Relaxed surfaces of Bi2WO6 (Aea2)

Miller indices refer to the conventional cell with roughly a = 5.4 Å, b = 16.4 Å, c = 5.5 Å. A slab's termination, or an adsorbate's site, needn't be the most stable one. Unless it was free, the lattice is the bulk crystal's, which may come from another functional.

A (110) slab (20 Bi, 60 O and 10 W atoms), relaxed in r2SCAN+rVV10:
90
Lattice="5.474 0 0 0 17.2816 0 0 0 28.2954" pbc="T T F"
Bi 5.073 6.213 7.64
O 4.836 10.45 7.656
O 1.436 2.697 7.983
O 1.555 12.052 8.233
O 4.659 4.224 8.4
Bi 2.571 17.207 8.355
O 4.83 1.086 8.716
O 3.677 6.857 8.926
W 0.168 11.253 8.947
O 1.19 15.705 8.861
W 0.046 2.703 9.026
O 3.872 15.698 8.971
O 0.962 6.609 9.097
O 4.781 12.699 9.707
Bi 2.648 13.874 9.703
Bi 2.585 5.329 10.026
O 0.991 10.052 10.114
O 3.844 10.231 10.29
O 2.203 0.536 10.374
O 3.731 2.809 10.49
Bi 5.363 16.264 10.456
O 0.897 2.869 10.618
Bi 0.024 7.758 10.875
O 1.138 14.64 11.336
O 2.101 12.088 11.409
W 2.554 10.287 11.456
O 3.919 14.637 11.457
W 2.628 1.946 11.608
O 3.885 6.01 11.611
O 2.138 8.417 11.551
O 1.175 6.007 11.702
Bi 5.389 13.031 12.174
O 3.793 1.072 12.636
O 2.278 3.39 12.693
O 1.067 1.027 12.777
Bi 5.399 4.421 12.76
O 0.838 10.261 12.98
O 3.553 10.293 13
O 4.842 7.939 13.151
Bi 2.673 15.345 13.189
Bi 2.707 6.936 13.26
O 1.153 13.798 13.896
O 4.924 16.371 13.881
O 3.915 13.762 14.012
W 5.386 0.867 14.148
W 5.192 9.508 14.148
O 3.915 5.254 14.284
O 4.924 2.644 14.414
O 1.153 5.218 14.399
Bi 2.707 12.079 15.035
Bi 2.673 3.67 15.107
O 4.842 11.077 15.144
O 3.553 8.722 15.295
O 0.838 8.754 15.315
O 1.067 0.707 15.518
Bi 5.399 14.595 15.535
O 2.278 15.626 15.602
O 3.793 0.662 15.659
Bi 5.389 5.985 16.122
O 1.175 13.008 16.594
O 2.138 10.599 16.744
O 3.885 13.006 16.684
W 2.628 17.069 16.687
O 3.919 4.378 16.838
W 2.554 8.728 16.839
O 2.101 6.927 16.886
O 1.138 4.376 16.959
Bi 0.024 11.258 17.421
O 0.897 16.147 17.678
Bi 5.363 2.751 17.839
O 3.731 16.206 17.805
O 2.203 1.198 17.922
O 3.844 8.784 18.005
O 0.991 8.964 18.182
Bi 2.585 13.687 18.269
Bi 2.648 5.141 18.592
O 4.781 6.317 18.588
O 0.962 12.406 19.198
O 3.872 3.317 19.325
W 0.168 7.763 19.348
W 0.046 16.313 19.27
O 1.19 3.311 19.435
O 3.677 12.158 19.369
O 4.83 0.648 19.579
Bi 2.571 1.809 19.94
O 4.659 14.791 19.895
O 1.555 6.964 20.062
O 1.436 16.318 20.313
O 4.836 8.566 20.639
Bi 5.073 12.803 20.655

A (010) slab (8 Bi, 24 O and 4 W atoms), relaxed in r2SCAN+rVV10:
36
Lattice="5.4739 0 0 0 5.474 0 0 0 31.1488" pbc="T T F"
O 3.632 1.027 7.419
O 4.579 3.764 7.419
Bi 5.107 0.03 8.404
Bi 3.104 2.767 8.404
O 4.744 2.211 9.79
O 3.466 4.948 9.79
O 1.322 0.884 11.003
O 1.415 3.621 11.003
W 0.009 2.601 11.47
W 2.728 5.338 11.47
O 3.912 1.111 11.954
O 4.298 3.848 11.954
O 0.487 2.128 13.198
O 2.25 4.865 13.198
Bi 2.628 2.695 14.306
Bi 0.109 5.432 14.306
O 1.435 1.173 15.567
O 4.172 1.173 15.582
O 1.302 3.91 15.567
O 4.039 3.91 15.582
Bi 5.365 2.695 16.843
Bi 2.846 5.432 16.843
O 3.224 2.128 17.951
O 4.987 4.865 17.951
O 1.176 1.111 19.195
O 1.561 3.848 19.195
W 2.746 2.601 19.679
W 5.465 5.338 19.679
O 4.059 0.884 20.145
O 4.152 3.621 20.145
O 2.008 2.211 21.359
O 0.729 4.948 21.359
Bi 2.37 0.03 22.745
Bi 0.367 2.767 22.745
O 0.895 1.027 23.73
O 1.842 3.764 23.73

A (110) slab (28 Bi, 84 O and 14 W atoms), relaxed in r2SCAN+rVV10 with the first 44 atoms held:
126
Lattice="5.474 0 0 0 17.2816 0 0 0 33.4875" pbc="T T F"
O 4.911 16.329 13.958
W 5.295 0.867 14.148
O 3.9 5.215 14.091
W 5.295 9.508 14.148
O 1.163 13.84 14.085
O 1.163 5.175 14.21
O 3.9 13.8 14.205
O 4.911 2.687 14.337
Bi 2.701 3.589 14.93
O 4.911 11.076 15.09
Bi 2.701 12.154 15.158
O 0.976 8.779 15.322
O 3.713 8.764 15.367
O 0.976 0.744 15.525
O 3.713 0.729 15.569
Bi 5.438 14.636 15.733
O 2.174 15.713 15.802
Bi 5.438 5.919 15.961
O 2.174 6.821 16.554
W 2.558 0 16.744
O 3.9 4.332 16.681
W 2.558 8.641 16.744
O 1.163 12.989 16.687
O 1.163 4.292 16.801
O 3.9 12.949 16.806
O 2.174 10.461 16.933
Bi 5.438 11.363 17.526
O 2.174 1.569 17.686
Bi 5.438 2.646 17.754
O 3.713 16.553 17.918
O 0.976 16.538 17.963
O 3.713 8.518 18.121
O 0.976 8.503 18.165
Bi 2.701 5.128 18.329
O 4.911 6.205 18.398
Bi 2.701 13.693 18.557
O 4.911 14.595 19.15
O 3.9 3.481 19.283
W 5.295 7.774 19.34
O 1.163 12.106 19.277
W 5.295 16.415 19.34
O 1.163 3.442 19.402
O 3.9 12.066 19.397
O 4.911 0.953 19.529
Bi 5.101 6.113 7.564
O 4.827 10.646 7.697
O 1.428 2.576 7.883
O 1.584 12.165 8.326
O 4.672 4.139 8.353
Bi 2.561 17.067 8.35
O 4.804 0.99 8.626
O 3.581 6.769 8.685
W 0.046 2.595 8.933
O 1.186 15.583 8.939
W 0.19 11.349 9.024
O 3.88 15.623 9.042
O 0.895 6.562 9.097
Bi 2.646 13.85 9.85
Bi 2.584 5.321 9.94
O 4.852 12.772 9.877
O 1.03 10.102 10.124
O 3.876 10.304 10.282
O 2.181 0.435 10.357
O 3.74 2.676 10.436
O 0.902 2.748 10.522
Bi 5.37 16.228 10.525
Bi 0.073 7.789 10.867
W 2.599 1.873 11.544
O 3.906 6.053 11.485
O 2.181 8.414 11.477
W 2.605 10.296 11.474
O 2.146 12.093 11.535
O 1.157 14.668 11.492
O 1.21 6.019 11.643
O 3.939 14.676 11.628
Bi 5.4 13.086 12.335
O 2.251 3.366 12.557
Bi 5.403 4.393 12.614
O 3.714 1.008 12.654
O 0.991 1.003 12.777
O 0.929 10.226 12.964
O 3.632 10.196 12.988
Bi 2.727 6.908 13.182
O 4.946 7.906 13.175
Bi 2.702 15.409 13.355
Bi 2.702 1.872 20.133
O 4.946 9.376 20.313
Bi 2.727 10.374 20.305
O 0.929 7.056 20.524
O 3.632 7.086 20.499
O 0.991 16.279 20.711
O 3.714 16.274 20.833
Bi 5.403 12.889 20.873
O 2.251 13.916 20.93
Bi 5.4 4.196 21.152
O 1.21 11.263 21.845
O 3.939 2.606 21.859
W 2.599 15.409 21.943
O 1.157 2.613 21.995
O 2.146 5.189 21.952
W 2.605 6.985 22.013
O 2.181 8.867 22.011
O 3.906 11.228 22.003
Bi 0.073 9.493 22.62
Bi 5.37 1.054 22.963
O 0.902 14.534 22.965
O 3.74 14.606 23.052
O 2.181 16.846 23.13
O 3.876 6.977 23.205
O 1.03 7.18 23.364
Bi 2.584 11.961 23.548
Bi 2.646 3.432 23.638
O 4.852 4.51 23.611
O 3.88 1.659 24.445
O 0.895 10.719 24.391
O 1.186 1.698 24.549
W 0.19 5.932 24.463
W 0.046 14.687 24.554
O 3.581 10.513 24.803
O 4.804 16.291 24.862
Bi 2.561 0.215 25.137
O 4.672 13.142 25.134
O 1.584 5.117 25.161
O 1.428 14.705 25.604
O 4.827 6.635 25.79
Bi 5.101 11.168 25.923
